Relaxed structures: P63/mmc Ti(10-11) on P-4m2 InGaP2(100) [zincblende (110)]

6 cells of Ti(10-11) on 4 of InGaP2(100), with [1-10-1] along [011]; the film is strained by +1.7% and −3.7% in the plane and +1.1% along its normal. The learned potential PET-MAD placed the film on the substrate, for up to three pairs of terminations. DFT then relaxed up to 6 Å on each side of the interface, with the rest of the substrate held and the rest of the film rigid, and the same atoms of each slab alone.

The interface (Ga24In24P48Ti72), relaxed in r2SCAN+rVV10:
168
Lattice="3.9847 5.7092 0 -11.954 5.7092 0 0 0 50.4" pbc="T T F"
P -5.983 3.951 7.59
P -1.998 3.951 7.59
P 1.987 3.951 7.59
P -5.983 9.66 7.59
In -7.976 5.305 8.157
In -3.991 5.305 8.157
In -0.006 5.305 8.157
In -7.976 11.014 8.157
P 0.001 1.534 9.73
Ga -1.99 2.845 9.701
P -7.969 7.243 9.73
P -3.984 7.243 9.73
P 0.001 7.243 9.73
Ga -9.96 8.554 9.701
Ga -5.975 8.554 9.701
Ga -1.99 8.554 9.701
P -5.978 4.134 11.73
P -1.993 4.134 11.73
P 1.992 4.134 11.73
P -5.978 9.843 11.73
In -7.968 5.697 11.762
In -3.984 5.697 11.762
In 0.001 5.697 11.762
In -7.968 11.406 11.762
P 0 1.548 13.731
Ga -5.977 2.855 13.731
Ga -1.992 2.855 13.731
Ga 1.992 2.855 13.731
P -7.969 7.257 13.731
P -3.985 7.257 13.731
P 0 7.257 13.731
Ga -5.977 8.564 13.731
In 0 0 15.723
P -5.977 4.161 15.723
P -1.992 4.161 15.723
P 1.992 4.161 15.723
In -7.969 5.709 15.723
In -3.985 5.709 15.723
In 0 5.709 15.723
P -5.977 9.87 15.723
P 0 1.548 17.716
Ga -5.977 2.855 17.716
Ga -1.992 2.855 17.716
Ga 1.992 2.855 17.716
P -7.969 7.257 17.716
P -3.985 7.257 17.716
P 0 7.257 17.716
Ga -5.977 8.564 17.716
In 0 0 19.708
P -5.977 4.161 19.708
P -1.992 4.161 19.708
P 1.992 4.161 19.708
In -7.969 5.709 19.708
In -3.985 5.709 19.708
In 0 5.709 19.708
P -5.977 9.87 19.708
P 0 1.548 21.7
Ga -5.977 2.855 21.7
Ga -1.992 2.855 21.7
Ga 1.992 2.855 21.7
P -7.969 7.257 21.7
P -3.985 7.257 21.7
P 0 7.257 21.7
Ga -5.977 8.564 21.7
In 0 0 23.693
P -5.977 4.161 23.693
P -1.992 4.161 23.693
P 1.992 4.161 23.693
In -7.969 5.709 23.693
In -3.985 5.709 23.693
In 0 5.709 23.693
P -5.977 9.87 23.693
Ga -1.961 2.744 25.594
Ga 1.942 2.865 25.645
P -7.988 7.356 25.621
P 0.002 7.211 25.739
P -4.001 7.277 25.716
Ga -1.977 8.533 25.651
Ga -5.978 8.614 25.686
P 0.026 1.458 25.793
P -1.941 4.127 27.452
P -6.098 4.258 27.538
P 1.98 4.17 27.603
In -3.959 5.618 27.612
In -8.069 5.849 27.579
P -5.981 9.886 27.682
In -0.028 5.754 27.867
In -0.032 0.026 27.988
Ga 2.055 3.053 29.63
Ga -6.697 3.411 29.61
Ga -2.084 3.361 29.637
P -0.094 7.578 29.723
Ga -5.344 8.862 29.711
P -3.124 6.081 29.974
P -7.934 6.574 30.018
P -0.779 0.588 30.576
Ti -5.502 5.749 30.658
Ti -0.801 5.617 31.243
Ti 0.031 2.804 31.447
Ti -6.863 10.756 31.388
Ti -2.576 1.811 31.736
Ti -5.215 2.944 31.667
Ti -3.814 7.696 31.694
Ti -6.665 8.005 31.683
Ti -8.005 4.846 31.779
Ti 2.02 4.591 31.869
Ti -9.364 7.502 31.866
Ti -3.242 4.624 31.977
Ti -0.593 0.871 33.413
Ti -4.867 5.903 33.631
Ti -1.282 3.705 33.677
Ti -2.051 6.62 33.665
Ti -8.023 9.461 33.708
Ti -6.615 3.722 33.814
Ti -7.417 6.693 33.821
Ti 0.634 5.793 33.914
Ti -9.986 5.728 34.023
Ti -5.34 8.703 34.001
Ti -3.972 2.893 34.1
Ti 1.302 2.894 34.086
Ti -2.891 4.894 35.794
Ti -2.135 1.976 35.862
Ti -8.147 4.829 35.944
Ti 2.483 4.874 35.866
Ti -3.51 7.671 35.919
Ti -8.833 7.69 35.978
Ti 0.476 1.174 36.261
Ti -5.501 4.029 36.261
Ti -0.188 4.029 36.261
Ti -6.165 6.883 36.261
Ti -0.852 6.883 36.261
Ti -6.829 9.738 36.261
Ti -3.65 3.089 38.143
Ti 1.663 3.089 38.143
Ti -9.627 5.944 38.143
Ti -4.314 5.944 38.143
Ti 0.998 5.944 38.143
Ti -4.979 8.798 38.143
Ti -1 2.262 38.504
Ti -6.978 5.116 38.504
Ti -1.665 5.116 38.504
Ti -7.642 7.971 38.504
Ti -2.329 7.971 38.504
Ti -8.306 10.825 38.504
Ti 0.875 1.337 40.361
Ti -5.102 4.191 40.361
Ti 0.211 4.191 40.361
Ti -5.766 7.046 40.361
Ti -0.454 7.046 40.361
Ti -6.431 9.901 40.361
Ti -2.471 3.33 40.803
Ti -8.448 6.184 40.803
Ti -3.135 6.184 40.803
Ti 2.178 6.184 40.803
Ti -9.112 9.039 40.803
Ti -3.799 9.039 40.803
Ti -0.516 2.467 42.471
Ti -6.492 5.321 42.471
Ti -1.18 5.321 42.471
Ti -7.157 8.176 42.471
Ti -1.844 8.176 42.471
Ti -7.821 11.031 42.471
Ti -3.2 1.648 42.865
Ti -9.177 4.502 42.865
Ti -3.864 4.502 42.865
Ti 1.449 4.502 42.865
Ti -9.841 7.357 42.865
Ti -4.528 7.357 42.865

The strained slab of P63/mmc Ti(10-11) alone (Ti72), relaxed in r2SCAN+rVV10:
72
Lattice="3.9847 5.7092 0 -11.954 5.7092 0 0 0 25.6" pbc="T T F"
Ti -5.249 2.737 7.1
Ti 0.064 2.738 7.1
Ti -11.225 5.592 7.102
Ti -5.912 5.592 7.102
Ti -0.6 5.592 7.102
Ti -6.578 8.447 7.1
Ti -2.629 1.76 7.507
Ti -8.604 4.614 7.504
Ti -3.292 4.613 7.506
Ti 2.021 4.613 7.505
Ti -9.27 7.469 7.508
Ti -3.957 7.469 7.508
Ti -0.664 1.014 9.224
Ti -6.641 3.87 9.224
Ti -1.328 3.869 9.225
Ti -7.305 6.723 9.224
Ti -1.992 6.723 9.225
Ti -7.969 9.579 9.225
Ti -4.001 2.9 9.632
Ti 1.311 2.9 9.632
Ti -9.978 5.755 9.633
Ti -4.665 5.755 9.633
Ti 0.648 5.755 9.633
Ti -5.33 8.61 9.632
Ti -2.162 1.993 11.501
Ti -8.139 4.847 11.501
Ti -2.827 4.847 11.501
Ti 2.486 4.847 11.501
Ti -8.803 7.702 11.501
Ti -3.49 7.703 11.501
Ti 0.486 1.136 11.856
Ti -5.491 3.99 11.856
Ti -0.178 3.99 11.856
Ti -6.155 6.845 11.856
Ti -0.842 6.845 11.856
Ti -6.819 9.7 11.856
Ti -3.64 3.051 13.738
Ti 1.672 3.051 13.738
Ti -9.617 5.905 13.738
Ti -4.304 5.905 13.738
Ti 1.008 5.905 13.738
Ti -4.969 8.76 13.738
Ti -0.991 2.223 14.099
Ti -6.968 5.078 14.099
Ti -1.655 5.078 14.099
Ti -7.632 7.933 14.099
Ti -2.319 7.933 14.099
Ti -8.296 10.787 14.099
Ti 0.885 1.298 15.956
Ti -5.092 4.153 15.956
Ti 0.22 4.153 15.956
Ti -5.757 7.008 15.956
Ti -0.444 7.008 15.956
Ti -6.421 9.862 15.956
Ti -2.461 3.292 16.398
Ti -8.438 6.146 16.398
Ti -3.125 6.146 16.398
Ti 2.188 6.146 16.398
Ti -9.102 9.001 16.398
Ti -3.789 9.001 16.398
Ti -0.506 2.428 18.065
Ti -6.483 5.283 18.065
Ti -1.17 5.283 18.065
Ti -7.147 8.138 18.065
Ti -1.834 8.138 18.065
Ti -7.811 10.992 18.065
Ti -3.19 1.609 18.459
Ti -9.167 4.464 18.459
Ti -3.854 4.464 18.459
Ti 1.459 4.464 18.459
Ti -9.831 7.319 18.459
Ti -4.518 7.319 18.459

The interface (Ga24In24P48Ti72), relaxed in r2SCAN+rVV10:
168
Lattice="3.9847 5.7092 0 -11.954 5.7092 0 0 0 50.4" pbc="T T F"
P -0.005 1.449 7.399
P -7.974 7.159 7.399
P -3.989 7.159 7.399
P -0.005 7.159 7.399
Ga -1.996 2.497 8.094
Ga -9.965 8.206 8.094
Ga -5.981 8.206 8.094
Ga -1.996 8.206 8.094
In 0.002 0.016 9.536
In -7.968 5.725 9.536
In -3.983 5.725 9.536
In 0.002 5.725 9.536
P -5.977 4.179 9.711
P -1.992 4.179 9.711
P 1.992 4.179 9.711
P -5.977 9.888 9.711
P 0.002 1.523 11.62
P -7.968 7.232 11.62
P -3.983 7.232 11.62
P 0.002 7.232 11.62
Ga -1.99 2.837 11.685
Ga -9.959 8.547 11.685
Ga -5.975 8.547 11.685
Ga -1.99 8.547 11.685
In 0 0 13.643
P -5.977 4.161 13.643
P -1.992 4.161 13.643
P 1.992 4.161 13.643
In -7.969 5.709 13.643
In -3.985 5.709 13.643
In 0 5.709 13.643
P -5.977 9.87 13.643
P 0 1.548 15.635
Ga -5.977 2.855 15.635
Ga -1.992 2.855 15.635
Ga 1.992 2.855 15.635
P -7.969 7.257 15.635
P -3.985 7.257 15.635
P 0 7.257 15.635
Ga -5.977 8.564 15.635
In 0 0 17.628
P -5.977 4.161 17.628
P -1.992 4.161 17.628
P 1.992 4.161 17.628
In -7.969 5.709 17.628
In -3.985 5.709 17.628
In 0 5.709 17.628
P -5.977 9.87 17.628
P 0 1.548 19.62
Ga -5.977 2.855 19.62
Ga -1.992 2.855 19.62
Ga 1.992 2.855 19.62
P -7.969 7.257 19.62
P -3.985 7.257 19.62
P 0 7.257 19.62
Ga -5.977 8.564 19.62
In 0 0 21.612
P -5.977 4.161 21.612
P -1.992 4.161 21.612
P 1.992 4.161 21.612
In -7.969 5.709 21.612
In -3.985 5.709 21.612
In 0 5.709 21.612
P -5.977 9.87 21.612
P 0 1.548 23.605
Ga -5.977 2.855 23.605
Ga -1.992 2.855 23.605
Ga 1.992 2.855 23.605
P -7.969 7.257 23.605
P -3.985 7.257 23.605
P 0 7.257 23.605
Ga -5.977 8.564 23.605
In 0.017 5.625 25.491
In 0.014 0.027 25.615
P -2.027 4.185 25.552
P 2.033 4.17 25.574
In -7.948 5.687 25.587
In -4.043 5.685 25.586
P -5.975 9.895 25.625
P -5.997 4.081 25.698
P 0.099 7.16 27.435
P -0.003 1.667 27.537
P -7.983 7.356 27.467
Ga -2.014 2.948 27.564
Ga 1.993 2.963 27.625
P -4.062 7.209 27.599
Ga -1.932 8.332 27.666
Ga -5.98 8.638 27.663
P -2.021 4.149 29.648
In -4.847 5.817 29.562
In -0.005 5.943 29.6
In -7.92 6.29 29.692
In -0.145 0.963 29.9
P 2.002 3.779 29.916
P -5.491 2.959 30.034
P -5.868 9.142 30.071
Ti -3.724 8.156 31.028
Ti -2.843 2.482 31.486
Ti -0.424 3.859 31.592
Ti -3.154 5.309 31.724
Ti 1.834 5.418 31.723
Ti -9.62 7.812 31.683
Ti -8.811 4.928 31.845
Ti -7.588 9.954 31.803
Ti -5.943 4.518 31.878
Ti -6.444 7.352 31.933
Ti -1.268 7.126 32.014
Ti -0.125 1.281 32.494
Ti -4.21 3.426 33.855
Ti 1.105 3.389 33.858
Ti -4.734 6.235 33.873
Ti 0.566 6.227 33.932
Ti -2.916 8.318 33.914
Ti -5.584 9.112 33.944
Ti -10.149 6.084 33.997
Ti -1.585 2.645 34.164
Ti -2.089 5.347 34.229
Ti -7.423 5.444 34.169
Ti -8.166 8.203 34.188
Ti 3.141 5.231 34.299
Ti 0.304 1.606 36.042
Ti -1.051 7.352 36.005
Ti -5.663 4.415 36.093
Ti -0.324 4.472 36.138
Ti -6.306 7.287 36.107
Ti -6.989 10.115 36.203
Ti -3.001 3.616 36.464
Ti 2.312 3.616 36.464
Ti -8.978 6.47 36.464
Ti -3.666 6.47 36.464
Ti 1.647 6.47 36.464
Ti -4.33 9.325 36.464
Ti -1.151 2.676 38.346
Ti -7.128 5.531 38.346
Ti -1.815 5.531 38.346
Ti 3.498 5.531 38.346
Ti -7.792 8.385 38.346
Ti -2.479 8.385 38.346
Ti -3.814 1.849 38.707
Ti -9.791 4.703 38.707
Ti -4.478 4.703 38.707
Ti 0.835 4.703 38.707
Ti -10.455 7.558 38.707
Ti -5.142 7.558 38.707
Ti -2.603 3.778 40.564
Ti -8.58 6.633 40.564
Ti -3.267 6.633 40.564
Ti 2.046 6.633 40.564
Ti -9.244 9.487 40.564
Ti -3.931 9.488 40.564
Ti -5.284 2.917 41.006
Ti 0.029 2.917 41.006
Ti -11.261 5.771 41.006
Ti -5.948 5.771 41.006
Ti -0.635 5.771 41.006
Ti -6.612 8.626 41.006
Ti -3.329 2.054 42.674
Ti -9.306 4.908 42.674
Ti -3.993 4.908 42.674
Ti 1.32 4.908 42.674
Ti -9.97 7.763 42.674
Ti -4.657 7.763 42.674
Ti -0.7 1.235 43.068
Ti -6.677 4.089 43.068
Ti -1.364 4.089 43.068
Ti -7.341 6.944 43.068
Ti -2.028 6.944 43.068
Ti -8.005 9.798 43.068
